Relaxed surfaces of Ba5Bi5O13 (C2)

Miller indices refer to the conventional cell with roughly a = 11.1 Å, b = 6.2 Å, c = 25.6 Å, beta = 100.7°. A slab's termination, or an adsorbate's site, needn't be the most stable one. Unless it was free, the lattice is the bulk crystal's, which may come from another functional.

A (20-3) slab (40 Ba, 40 Bi and 104 O atoms), relaxed in r2SCAN with the first 57 atoms held:
184
Lattice="5.9682 0 0 -2.9841 27.8044 0 0 0 35.8481" pbc="T T F"
O 3.919 1.401 14.827
O 0.925 1.46 14.922
Bi 2.646 3.031 15.147
Ba 0.714 15.224 15.098
O 4.349 4.416 15.331
O 3.704 15.267 15.303
Bi 5.502 0 15.514
O 0.719 12.538 15.725
O 1.365 23.388 15.697
Ba 3.698 12.58 15.931
Bi -0.338 24.774 15.882
O -2.059 26.344 16.106
O 0.935 26.403 16.201
O 3.119 8.82 16.384
Bi 2.989 21.87 16.357
Ba 0.371 9.286 16.538
O 0.076 6.6 16.685
O 2.201 17.688 16.711
Bi 0.24 18.853 16.759
O -1.503 20.324 17.009
O 1.423 20.591 17.018
Ba 3.12 6.234 17.074
O 2.541 2.892 17.231
Ba -0.207 3.333 17.4
Bi 3.533 15.992 17.364
O 5.409 0.695 17.481
O 1.864 14.835 17.578
Ba 2.508 0.217 17.808
Bi 0.579 12.73 18.049
O -1.086 14.151 18.041
O -1.086 11.308 18.058
Ba 2.508 25.242 18.291
O 1.864 10.625 18.521
O -0.559 24.764 18.618
Bi 3.533 9.467 18.735
Ba -0.207 22.126 18.698
O 2.541 22.567 18.867
Ba 3.12 19.226 19.024
O 1.423 4.868 19.081
O 4.465 5.135 19.09
Bi 0.24 6.606 19.34
O 2.201 7.772 19.388
O 0.076 18.86 19.414
Ba 0.371 16.174 19.561
Bi 2.989 3.59 19.741
O 3.119 16.639 19.714
O -2.049 26.86 19.897
O 0.925 26.92 19.993
Bi 5.63 0.685 20.217
Ba 3.698 12.879 20.168
O 1.365 2.071 20.402
O 0.719 12.922 20.374
Bi -0.466 25.459 20.585
O 3.704 10.192 20.795
O -1.619 21.043 20.767
Ba 0.714 10.235 21.001
Bi 2.646 22.429 20.952
Bi 0.429 17.358 8.068
O -1.027 18.852 8.157
O 2.352 1.544 8.528
Ba 5.465 1.884 8.659
Bi 3.46 14.271 8.68
O -0.832 15.928 8.845
O 2.368 26.929 8.833
Ba -0.564 26.896 8.924
O 2.12 15.763 8.953
O -0.269 23.686 9.274
Bi 3.128 8.35 9.424
Bi 0.528 11.095 9.358
O 1.987 12.733 9.355
Ba -0.108 20.826 9.378
Ba 2.948 23.736 9.355
O 3.16 21.303 9.631
O 4.602 9.806 9.942
O 0.965 3.645 9.985
Ba 3.588 17.698 10.034
Bi -0.164 5.553 10.116
O 0.925 18.135 10.051
O 4.153 3.497 10.253
O 1.438 6.916 10.449
O 1.839 9.76 10.411
Bi 2.482 2.339 10.464
O 4.18 7.183 10.789
O 3.871 14.296 10.751
O 3.616 0.596 10.924
O 0.677 0.837 10.949
Ba 0.592 14.663 10.851
O -1.839 25.625 10.939
Bi 2.4 26.976 10.959
O 0.081 11.866 11.217
Bi -0.116 24.202 11.33
Ba 3.424 11.788 11.438
Bi 3.102 21.102 11.711
O -0.869 20.04 11.79
O 1.537 22.76 11.811
Ba 0.044 8.575 11.962
O -1.599 22.834 11.988
O -0.212 5.271 12.185
Bi 0.553 18.314 12.247
Ba 2.836 5.579 12.263
O -1.075 17.104 12.392
O 2.388 2.776 12.511
Ba 5.498 2.624 12.651
O 1.896 16.518 12.947
Bi 3.557 15.065 12.985
O 1.959 13.614 13.24
Ba -0.585 27.626 13.243
O 2.419 27.099 13.549
O -1.022 13.164 13.585
Ba 2.774 24.445 13.617
Bi 0.549 11.876 13.667
O -0.461 24.875 13.808
Ba 0.092 21.546 13.915
O 4.362 7.158 14.115
O 1.405 7.602 14.14
Bi 3.245 8.916 14.308
Ba 3.363 18.498 14.443
O 3.05 21.199 14.36
O -0.959 10.275 14.458
O 0.128 18.963 14.649
Bi 0.044 5.939 14.653
O 0.926 24.013 21.178
O -2.049 24.072 21.27
O 0.11 6.441 21.44
Bi 0.043 19.538 21.413
Ba 3.306 6.897 21.57
O -1.046 15.022 21.704
O 3.02 4.223 21.796
Bi 3.219 16.579 21.791
O 1.421 17.871 21.983
O -1.561 18.292 22.015
Ba 0.112 3.89 22.06
O 5.516 0.616 22.322
Ba 2.783 0.995 22.442
Bi 0.593 13.674 22.378
O -0.553 26.184 22.559
O -0.747 12.137 22.713
Ba 2.414 25.628 22.845
O 2.178 11.96 22.948
Bi 3.554 10.349 23.025
O 1.822 9.074 23.093
Ba -0.452 22.869 23.445
O 2.411 22.736 23.643
O 4.652 8.124 23.718
Bi 0.471 7.113 23.85
Ba 2.857 19.91 23.832
O -0.186 20.258 23.955
O 4.333 2.588 24.173
O 5.253 5.265 24.168
Ba 0.095 16.927 24.178
Bi 3.179 4.391 24.314
O 1.54 2.86 24.463
Bi -0.074 1.232 24.72
O 0.255 13.916 24.732
Ba 3.505 13.852 24.676
Ba 0.582 11.093 25.035
O 0.688 24.645 25.18
O -2.337 24.947 25.216
Bi -0.55 26.318 25.163
O 1.239 27.656 25.17
O -1.766 18.311 25.316
O 1.955 15.812 25.694
O 1.47 18.63 25.705
Bi 2.512 23.17 25.678
Ba 3.382 7.657 25.935
O -1.767 22.043 25.887
O 0.712 7.153 25.994
Bi -0.154 19.977 26.015
O 3.259 10.078 26.17
O 1.016 21.856 26.208
O -1.278 15.727 26.272
Ba 0.147 4.504 26.411
O 3.365 4.369 26.468
O 2.048 12.663 26.548
Ba 3.063 1.809 26.67
O -0.996 12.481 26.69
Bi 0.397 14.416 26.742
Bi 3.104 17.228 26.707
O 5.747 1.801 26.791
Ba 2.456 26.422 27.214
O -0.543 26.409 27.289
Ba -0.464 23.626 27.479
Bi 3.397 11.547 27.601
O 2.394 23.978 27.611

A (111) slab (30 Ba, 30 Bi and 78 O atoms), relaxed in r2SCAN with the first 61 atoms held:
138
Lattice="6.3335 0 0 -1.6748 26.3729 0 0 0 30.5258" pbc="T T F"
O 1.798 3.93 11.971
O 0.704 17.654 12.06
O -1.069 23.064 12.066
Ba -0.699 11.945 12.17
O 4.993 4.419 12.307
O 2.963 12.639 12.252
Ba 2.421 22.819 12.267
Bi 0.058 2.84 12.524
O 2.02 1.068 12.551
Bi -0.462 15.884 12.937
O -0.15 9.258 13.065
Bi 3.691 0.057 13.301
Ba 2.583 9.474 13.252
O 1.329 14.904 13.515
Ba -0.592 19.672 13.485
O 1.069 24.615 13.73
Ba -0.368 6.445 13.814
O 2.261 6.247 13.855
O 4.314 25.056 13.905
O 4.554 14.411 14.077
Bi 2.776 13.038 14.246
Bi -0.746 23.434 14.234
O 0.917 11.554 14.357
O 0.615 21.86 14.406
Ba 3.111 3.547 14.599
O -0.583 17.126 14.648
O 3.918 22.205 14.576
O 0.457 3.372 14.657
O 4.077 11.322 14.654
Ba 2.839 16.639 14.886
O 4.17 8.192 15.111
Bi -0.401 9.98 15.116
O 3.254 0.842 15.314
Ba 0.531 0.69 15.421
Bi 2.705 20.372 15.382
O 1.323 8.566 15.815
Bi 2.784 6.937 15.934
O 4.621 5.283 15.968
O 4.475 19.415 15.955
Ba -0.237 13.621 16.066
O 1.537 18.715 16.245
O -0.386 23.951 16.239
Ba 2.431 24.054 16.184
Bi -0.02 4.249 16.723
Bi -0.318 17.414 16.738
O 5.32 2.401 17.009
O 1.014 15.798 17.076
O 4.225 16.125 17.097
O 2.453 21.535 17.103
Ba 2.822 10.416 17.207
O 2.181 2.89 17.344
O 0.151 11.11 17.289
Ba -0.391 21.29 17.305
Bi 3.58 1.31 17.561
O 3.867 25.912 17.589
Bi 3.06 14.354 17.974
O 3.372 7.729 18.102
Ba -0.229 7.945 18.289
Bi -0.795 24.901 18.339
Ba 2.929 18.143 18.522
O 4.85 13.375 18.552
Bi 2.738 16.611 7.669
O 2.916 10.29 7.998
Ba 5.569 10.319 7.984
Bi 0.201 1.39 8.273
O 3.191 18.481 8.295
O 5.297 7.936 8.759
Bi -0.546 14.283 8.832
O 1.118 16.228 8.864
Ba 2.422 20.889 8.927
Ba 2.643 7.966 8.95
O 4.188 15.694 9.003
O 1.937 0.694 9.074
O 4.642 12.427 9.219
Bi 2.271 24.8 9.165
O 5.372 0.15 9.409
O 3.223 5.139 9.615
Ba 5.815 5.312 9.602
O 0.858 23.076 9.63
O 3.742 23.275 9.581
O 6.142 2.841 9.692
Bi 2.749 11.469 9.738
Ba -0.892 18.042 9.982
O 0.622 9.989 10.21
Ba 3.319 2.379 10.309
Bi -0.831 21.987 10.26
O 3.802 9.952 10.758
O -0.043 14.261 10.775
O 0.839 20.263 10.831
Bi 5.716 8.521 10.95
O 1.086 6.96 11.01
O 3.856 20.23 10.954
Ba 2.499 15.125 11.164
O 1.982 25.24 11.16
Ba -0.839 25.533 11.16
Bi 2.804 5.798 11.676
O 3.719 17.443 11.925
Bi 2.379 19.054 12.074
O 4.56 23.126 18.652
O 1.452 23.545 18.848
Ba 3.236 4.935 18.916
O 5.962 5.123 18.854
O 1.846 12.64 18.857
Bi -0.054 11.734 19.211
Bi 2.751 21.916 19.25
O 4.163 20.389 19.318
O 1.406 9.621 19.466
Ba 0.369 1.818 19.646
O 4.102 2.503 19.612
O 4.555 9.957 19.631
O 2.78 15.556 19.605
O 1.153 20.654 19.595
Bi 3.108 8.501 20.172
Ba -0.095 15.3 20.229
O 1.389 6.975 20.429
Bi -0.277 18.852 20.364
O -1.268 25.317 20.536
O 1.62 3.886 20.667
O 4.702 7.245 20.689
Bi 0.17 5.332 20.889
O 4.493 17.48 20.853
O 1.439 17.788 20.94
Ba 2.448 25.016 20.857
Ba 3.065 12.254 21.197
Ba -0.45 22.379 21.157
O 3.101 22.375 21.244
O 2.33 0.819 21.318
Bi 3.703 2.361 21.664
Ba 0.065 9.028 21.738
O 4.508 14.197 21.7
O 5.297 1.075 21.768
O 1.547 14.122 21.775
Bi 3.022 15.644 21.799
O 2.645 9.332 21.989
Ba 3.054 19.591 21.964
O -0.66 19.991 22.038
O 0.61 24.369 22.528
Bi -0.662 25.949 22.463

A (111) slab (40 Ba, 40 Bi and 104 O atoms), relaxed in r2SCAN with the first 61 atoms held:
184
Lattice="6.3335 0 0 -1.6748 26.3729 0 0 0 35.5631" pbc="T T F"
Ba 3.111 3.547 14.599
O -0.583 17.126 14.648
O 3.918 22.205 14.576
O 0.457 3.372 14.657
O 4.077 11.322 14.654
Ba 2.839 16.639 14.886
O 4.17 8.192 15.111
Bi -0.401 9.98 15.116
O 3.254 0.842 15.314
Ba 0.531 0.69 15.421
Bi 2.705 20.372 15.382
O 1.323 8.566 15.815
Bi 2.784 6.937 15.934
O 4.621 5.283 15.968
O 4.475 19.415 15.955
Ba -0.237 13.621 16.066
O 1.537 18.715 16.245
O -0.386 23.951 16.239
Ba 2.431 24.054 16.184
Bi -0.02 4.249 16.723
Bi -0.318 17.414 16.738
O 5.32 2.401 17.009
O 1.014 15.798 17.076
O 4.225 16.125 17.097
O 2.453 21.535 17.103
Ba 2.822 10.416 17.207
O 2.181 2.89 17.344
O 0.151 11.11 17.289
Ba -0.391 21.29 17.305
Bi 3.58 1.31 17.561
O 3.867 25.912 17.589
Bi 3.06 14.354 17.974
O 3.372 7.729 18.102
Ba -0.229 7.945 18.289
Bi -0.795 24.901 18.339
Ba 2.929 18.143 18.522
O 4.85 13.375 18.552
O 4.591 23.086 18.767
O 5.783 4.718 18.892
Ba 3.153 4.916 18.852
O 1.502 23.527 18.943
O 1.742 12.881 19.115
Bi -0.036 11.508 19.283
Bi 2.776 21.905 19.271
O 4.438 10.025 19.394
O 4.137 20.33 19.443
Ba 0.299 2.018 19.636
O 1.106 20.675 19.613
O 3.978 1.843 19.695
O 1.265 9.793 19.691
O 2.938 15.597 19.685
Ba 0.027 15.11 19.923
O 1.358 6.662 20.148
Bi 3.121 8.45 20.153
Bi -0.107 18.843 20.419
O -1.233 25.686 20.351
Ba 2.378 25.534 20.458
O 4.844 7.036 20.852
O 1.809 3.753 21.005
Bi -0.028 5.408 20.972
O 1.663 17.886 20.993
Bi 2.779 16.638 7.637
O 2.986 10.33 7.955
Ba 5.63 10.373 7.97
Bi 0.057 1.261 8.145
O 3.253 18.496 8.279
O 5.459 7.995 8.721
Bi -0.545 14.322 8.822
O 1.149 16.268 8.814
O 5.823 3.054 8.939
Ba 2.748 7.975 8.908
Ba 2.558 20.913 8.903
O 4.181 15.718 9.021
O 1.76 0.908 9.202
O 4.699 12.485 9.246
Bi 2.291 24.869 9.241
O 0.992 22.963 9.485
O 5.229 0.334 9.606
Ba 5.939 5.381 9.62
O 3.308 5.354 9.685
Bi 2.766 11.501 9.699
O 3.829 23.539 9.838
Ba -0.847 18.049 9.991
Ba 3.366 2.553 10.166
Bi -0.689 21.945 10.214
O 0.63 10.152 10.263
O 3.825 9.994 10.71
O 0.775 20.234 10.666
O -0.036 14.366 10.777
Bi -0.539 8.579 10.928
O 1.238 7.183 11.042
O 3.824 20.239 10.988
Ba 2.463 15.266 11.154
O 1.754 25.236 11.199
Ba -0.899 25.565 11.211
Bi 2.882 5.926 11.748
O 1.672 4.137 11.755
O 0.91 17.517 11.841
Ba -0.645 12.073 12.081
O 2.882 12.542 12.144
O 3.822 17.568 12.143
Bi 2.342 19.078 12.065
O -0.598 22.85 12.072
O 4.943 4.449 12.327
Ba 2.378 22.874 12.287
Bi 0.134 2.975 12.576
O 1.973 1.24 12.711
Bi -0.498 15.816 12.943
O -0.16 9.219 13.071
Ba 2.576 9.567 13.168
Bi 3.647 0.109 13.279
O 1.276 14.905 13.591
Ba -0.707 19.652 13.559
O 1.092 24.669 13.834
O 4.352 25.003 13.77
O 2.184 6.06 13.941
Ba -0.371 6.533 13.895
O 4.572 14.341 13.938
Bi 2.756 12.978 14.162
O 0.925 11.539 14.328
Bi -0.71 23.401 14.25
O 0.639 21.803 14.48
Ba 3.222 12.101 21.154
O 4.986 17.218 21.172
Ba -0.351 22.513 21.316
O 3.161 22.526 21.273
Bi 3.525 2.722 21.736
Bi 3.201 15.857 21.772
O 4.612 14.25 21.909
O 2.538 0.896 22.038
O 1.449 14.513 22.123
O -0.45 20.008 22.088
O 5.756 1.408 22.223
Ba 0.06 8.918 22.305
O 2.89 9.172 22.408
Ba 3.125 19.636 22.366
Bi -0.88 26.245 22.627
O 1.17 24.48 22.717
Bi 0.085 12.845 22.895
O 0.403 6.268 23.217
Ba 3.169 6.434 23.239
O 5.015 11.03 23.34
Bi 2.757 23.236 23.409
O 1.893 11.68 23.543
O 1.648 21.509 23.613
Ba -0.051 16.405 23.71
O 3.064 3.609 23.889
O 4.905 21.856 23.947
Ba 0.372 3.459 23.967
Bi 3.265 10.084 24.202
O 1.302 18.71 24.3
Bi -0.093 20.244 24.268
O 4.807 8.131 24.498
Ba 3.853 0.222 24.647
O 1.259 1.015 24.643
O -0.229 13.883 24.632
O 4.669 18.945 24.648
O 1.576 8.449 24.921
Bi 0.113 6.942 25.275
Ba 3.076 13.629 25.276
Bi 3.125 17.201 25.428
O 4.752 5.457 25.467
O 5.07 2.33 25.661
O 2.231 23.557 25.661
O 1.685 5.652 25.756
Bi 3.599 3.759 25.905
O 1.507 15.869 25.893
Ba -0.366 23.378 25.891
Ba -0.009 10.582 26.082
O 4.81 16.098 26.056
Ba 3.047 20.763 26.214
O 0.271 20.689 26.263
O 4.145 25.555 26.271
Bi 0.842 0.74 26.674
O 1.398 12.511 26.745
O 4.775 12.458 26.725
O 0.765 25.827 26.72
Ba 3.359 7.443 26.802
Bi -0.101 13.954 26.857
Ba 0.135 17.982 27.026
O -0.412 7.785 27.073
O 2.755 18.363 27.085
Bi 2.873 24.322 27.5
O 4.16 22.752 27.607

A (112) slab (30 Ba, 30 Bi and 78 O atoms), relaxed in r2SCAN with the first 53 atoms held:
138
Lattice="6.3335 0 0 1.1372 28.3531 0 0 0 29.7974" pbc="T T F"
Bi 2.017 24.455 12.082
O 1.069 22.593 12.181
O 6.949 19.761 12.356
O 4.314 22.996 12.432
Ba 6.096 11.359 12.527
Bi 5.588 21.341 12.467
O 3.918 20.071 12.585
Ba 2.822 8.002 13.08
Bi 2.705 18.124 13.053
O 6.485 8.67 13.284
O 4.475 17.08 13.447
O 3.372 5.199 13.483
O 1.537 16.34 13.608
O 5.783 2.095 13.726
Ba 3.153 2.297 13.721
Ba 6.104 5.379 13.706
O 1.014 13.322 13.907
Bi 6.015 14.972 13.862
O 4.225 13.64 13.986
O 5.115 27.477 14.005
Ba 1.436 27.659 13.979
O 1.579 24.87 14.201
Ba 5.19 24.702 14.279
Bi 3.06 11.741 14.535
O 5.947 21.493 14.532
Ba 2.431 21.605 14.496
O 4.85 10.675 14.93
O 2.453 18.963 14.953
Ba 5.942 18.686 15.108
O 4.438 7.229 15.163
O 1.358 3.786 15.308
Bi 6.298 8.708 15.317
O 1.265 6.947 15.414
O 1.742 10.089 15.395
O 1.809 0.771 15.634
Bi 3.121 5.544 15.63
Ba 2.929 15.373 15.747
Bi 6.306 2.405 15.895
O 4.844 4.029 16.067
O 3.645 26.103 16.146
O 3.867 23.184 16.209
Bi 4.638 27.973 16.194
O 2.938 12.66 16.439
Bi 1.905 24.932 16.496
Ba 6.36 12.139 16.587
O 6.839 26.525 16.563
Bi 5.538 22.056 16.767
O 4.591 20.193 16.866
O 4.137 17.362 17.042
O 1.502 20.596 17.117
Ba 3.284 8.959 17.212
Bi 2.776 18.941 17.153
O 1.106 17.671 17.271
Bi 5.92 20.846 8.354
O 3.273 10.434 8.618
O 7.175 22.411 8.741
Ba 5.984 10.664 8.831
Bi 2.688 16.949 8.852
O 2.749 5.197 9.03
O 5.928 7.728 8.969
O 7.011 19.261 9.019
Ba 6.474 4.961 9.123
Ba 3.072 7.869 9.118
Ba 3.424 1.896 9.19
O 0.728 2.094 9.256
O 5.28 27.863 9.291
Ba 1.58 27.521 9.499
O 4.181 15.614 9.593
Bi 5.923 14.304 9.748
O 1.223 15.975 9.954
Ba 5.274 23.962 10.037
O 1.227 12.464 10.164
O 5.021 21.307 10.235
O 3.254 18.206 10.331
O 4.671 12.483 10.351
Ba 2.376 20.738 10.442
Bi 2.918 11.21 10.49
O 4.875 3.609 10.737
O 1.296 9.369 10.73
O 3.352 25.989 10.704
Bi 6.095 7.985 11.043
Ba 5.774 17.791 10.974
Bi 3.179 4.855 11.116
O 4.615 9.431 11.112
O 4.326 6.632 11.227
Bi 0.423 2.178 11.401
O 1.042 6.393 11.41
O 6.669 25.557 11.413
Bi 4.853 27.466 11.357
O 5.908 0.327 11.504
O 2.475 1.05 11.471
Ba 2.798 14.639 11.8
O 5.808 14.806 11.777
Ba 6.547 5.583 17.736
Bi 6.138 15.786 17.697
O 5.002 13.95 17.896
O 1.522 14.587 18.054
O 2.784 6.568 18.172
O 0.678 3.093 18.258
O 4.554 10.984 18.42
Ba 1.71 28.188 18.378
Ba 3.446 3.2 18.472
Bi 3.278 12.691 18.483
O 2.356 25.331 18.724
Ba 5.087 25.265 18.685
O 4.258 27.703 18.785
O 1.633 11.209 18.983
Ba 2.417 22.226 18.975
O 5.127 21.921 19.084
Ba 5.899 19.218 19.244
O 3.085 19.249 19.278
Bi 6.397 9.595 19.483
O 5.087 1.454 19.559
O 5.667 16.096 19.744
O 4.866 5.075 19.789
Ba 2.931 16.329 19.809
O 2.125 1.636 20.226
Bi 3.215 6.401 20.17
O 4.718 8.181 20.164
Ba 6.517 13.239 20.218
O 6.695 26.875 20.237
Bi 0.465 2.928 20.332
O 1.516 4.906 20.279
O 6.922 23.861 20.313
Bi 3.863 0.111 20.547
O 1.476 8.371 20.65
O 1.095 20.882 20.721
O 3.901 23.913 20.709
Bi 1.917 25.408 20.754
Ba 3.32 10.165 20.982
O 5.871 10.776 21.086
O 1.252 17.957 21.113
Bi 5.499 22.516 21.053
O 4.429 17.995 21.348
Bi 2.659 19.488 21.38
Ba 6.316 6.552 21.488
O 1.32 15.016 21.458
Bi 6.189 16.574 21.825

A (112) slab (50 Ba, 50 Bi and 130 O atoms), relaxed in r2SCAN with the first 53 atoms held:
230
Lattice="6.3335 0 0 1.1372 28.3531 0 0 0 39.1682" pbc="T T F"
Bi 5.538 22.056 16.767
O 4.591 20.193 16.866
O 4.137 17.362 17.042
O 1.502 20.596 17.117
Ba 3.284 8.959 17.212
Bi 2.776 18.941 17.153
O 1.106 17.671 17.271
Bi 6.226 15.724 17.738
Ba 6.344 5.602 17.766
O 3.673 6.27 17.969
O 1.663 14.68 18.132
O 0.56 2.799 18.169
O 5.059 13.94 18.293
Ba 3.292 2.979 18.391
O 4.108 28.049 18.411
Ba 1.479 28.251 18.407
Bi 3.203 12.573 18.547
O 4.535 10.922 18.592
O 1.413 11.24 18.672
O 2.303 25.077 18.69
Ba 4.957 25.26 18.664
O 5.101 22.47 18.887
Ba 2.378 22.302 18.965
Bi 6.581 9.342 19.22
O 3.135 19.094 19.217
Ba 5.952 19.205 19.181
O 2.038 8.275 19.615
O 5.974 16.563 19.638
O 1.626 4.829 19.849
Ba 3.13 16.286 19.793
O 4.88 1.386 19.993
Bi 3.486 6.309 20.003
O 4.787 4.548 20.099
O 5.264 7.69 20.081
Bi 0.309 3.145 20.316
O 6.468 26.724 20.319
Ba 6.451 12.973 20.432
Bi 3.494 0.006 20.58
O 2.032 1.629 20.752
O 7.167 23.704 20.832
O 1.055 20.784 20.894
Bi 1.826 25.573 20.879
O 6.46 10.26 21.124
Bi 5.427 22.532 21.182
O 4.027 24.125 21.248
Ba 3.548 9.739 21.272
Bi 2.726 19.656 21.452
O 1.779 17.793 21.551
O 1.325 14.962 21.727
Bi 6.297 16.542 21.838
O 5.024 18.196 21.803
Ba 0.472 6.559 21.897
O 4.627 15.271 21.956
Bi 5.884 20.77 8.41
O 3.378 10.46 8.64
O 7.118 22.358 8.717
Ba 6.065 10.641 8.861
O 6.035 7.827 9.025
Bi 2.852 17.066 8.983
Ba 0.277 5.031 9.093
O 2.929 5.234 9.052
O 7.09 19.28 9.104
Ba 3.224 7.885 9.161
Ba 3.554 2.075 9.297
O 0.805 2.263 9.253
O 5.346 28.002 9.292
Ba 1.667 27.813 9.565
Bi 6.028 14.317 9.76
O 4.359 15.762 9.839
O 1.367 16.081 10.018
O 1.267 12.437 10.132
Ba 5.456 23.959 10.076
O 4.69 12.648 10.295
O 4.976 21.241 10.292
Bi 2.994 11.234 10.499
O 3.358 18.365 10.454
Ba 2.33 20.878 10.548
O 3.465 26.051 10.681
O 1.582 9.313 10.838
O 4.995 3.74 10.891
Ba 5.916 17.858 11.023
Bi 6.276 8.034 11.117
Bi 3.264 5.014 11.218
O 4.92 9.611 11.155
O 1.105 6.316 11.299
O 6.788 25.888 11.284
Bi 4.963 27.524 11.318
Bi 0.542 2.427 11.429
O 4.391 6.806 11.368
O 5.749 0.714 11.529
O 2.402 1.015 11.487
Ba 2.855 14.651 11.772
Bi 2.146 24.595 11.79
O 6.282 14.487 11.851
O 7.069 22.76 11.989
O 4.164 23.082 12.4
O 6.916 19.859 12.528
Bi 5.522 21.428 12.492
Ba 6.091 11.729 12.557
O 3.906 20.169 12.897
Bi 2.797 18.158 13.039
O 6.602 8.224 13.261
Ba 3.125 8.311 13.253
O 4.562 17.057 13.382
Ba 3.549 2.231 13.638
O 3.414 5.021 13.561
O 1.606 16.255 13.627
Ba 6.248 5.371 13.689
O 6.165 2.486 13.751
O 4.31 13.543 13.845
O 2.268 25.234 13.774
Ba 1.559 27.829 13.778
Bi 6.107 15.053 13.89
O 5.229 27.664 14.094
Ba 5.001 24.87 14.221
O 1.037 13.39 14.432
Bi 3.017 11.822 14.478
Ba 2.39 21.645 14.513
O 5.938 21.748 14.548
O 4.738 10.505 14.698
O 2.484 18.958 15.023
Ba 5.963 18.749 15.075
O 4.62 7.176 15.238
Bi 6.345 8.679 15.299
O 1.689 10.139 15.279
O 1.936 0.923 15.588
O 1.323 4.109 15.725
Bi 3.201 5.501 15.667
O 1.449 7.125 15.674
Ba 2.966 15.332 15.743
Bi 0.116 2.463 15.926
O 4.705 3.867 16.17
O 3.733 26.201 16.234
Bi 4.762 28.076 16.158
O 3.853 23.244 16.286
O 3.209 12.594 16.43
Bi 2.001 25.04 16.506
Ba 6.252 12.1 16.562
O 6.874 26.56 16.574
Ba 3.654 3.255 22.43
Bi 3.367 13.329 22.351
O 6.417 3.414 22.691
O 2.168 11.571 22.805
O 5.125 12.258 22.831
Ba 0.461 0.61 22.986
O 4.117 0.608 22.988
O 1.364 25.545 23.089
Bi 6.674 10.249 23.225
Ba 5.043 25.896 23.16
O 1.69 8.586 23.279
O 4.927 8.881 23.431
O 5.883 22.722 23.41
Ba 2.238 22.886 23.388
O 2.339 19.882 23.631
O 2.22 5.221 23.734
Ba 5.941 19.885 23.684
Bi 3.647 6.936 23.767
O 6.656 16.738 23.928
Ba 3.166 16.778 23.894
O 5.374 5.754 24.166
O 3.025 14.041 24.269
O 2.032 2.205 24.481
Ba 6.58 13.922 24.452
Bi 0.619 3.902 24.597
O 3.175 27.397 24.582
Bi 3.709 0.826 25.048
Ba 3.491 10.62 25.081
O 3.818 24.381 25.102
O 5.201 2.43 25.205
O 6.567 27.471 25.247
Bi 1.823 26.019 25.271
O 4.272 21.383 25.399
Bi 5.488 23.11 25.532
Ba 0.509 7.472 25.662
O 4.621 18.45 25.699
Bi 2.682 20.059 25.83
O 1.184 21.587 25.756
O 3.176 7.112 25.857
O 5.171 15.464 26.091
Bi 6.314 17.175 26.147
O 1.936 15.79 26.363
Bi 3.347 14.137 26.537
Ba 3.904 4.367 26.592
O 4.928 12.465 26.59
O 5.203 9.319 26.656
O 1.798 12.629 26.901
Ba 0.573 0.968 26.989
Bi 6.614 10.947 27.012
O 1.895 9.474 27.226
O 2.363 26.827 27.434
O 2.808 2.262 27.576
O 5.437 6.411 27.62
Ba 5.108 26.61 27.576
Bi 3.863 7.814 27.739
Ba 2.454 23.251 27.673
Ba 5.822 20.359 28.042
O 4.999 22.878 27.962
O 3.049 20.604 28.082
Ba 3.147 17.334 28.337
O 5.824 17.094 28.451
Ba 6.44 14.361 28.569
O 3.669 14.721 28.742
O 6.888 24.982 28.677
O 5.049 0.347 28.77
O 2.553 6.302 28.765
Bi 0.626 4.75 29.006
Ba 3.459 11.375 29.006
O 6.122 10.906 29.114
O 3.74 25.204 29.338
Bi 3.482 1.67 29.407
O 5.174 3.471 29.356
Ba 0.788 8.245 29.515
O 0.942 22.094 29.523
Bi 2.113 26.454 29.49
O 1.815 0.255 29.563
O 1.315 18.996 29.662
Bi 5.777 23.572 29.748
O 4.415 19.095 30.021
Bi 2.774 20.447 30.137
O 1.549 16.053 30.158
O 1.762 13.023 30.299
O 1.77 3.538 30.401
Bi 6.365 17.533 30.424
O 6.287 6.009 30.509
O 4.879 13.035 30.571
Ba 3.818 5.22 30.672
Ba 0.193 1.65 30.778
O 1.947 10.096 30.765
Bi 3.27 14.457 30.776
Bi 0.464 11.556 31.076
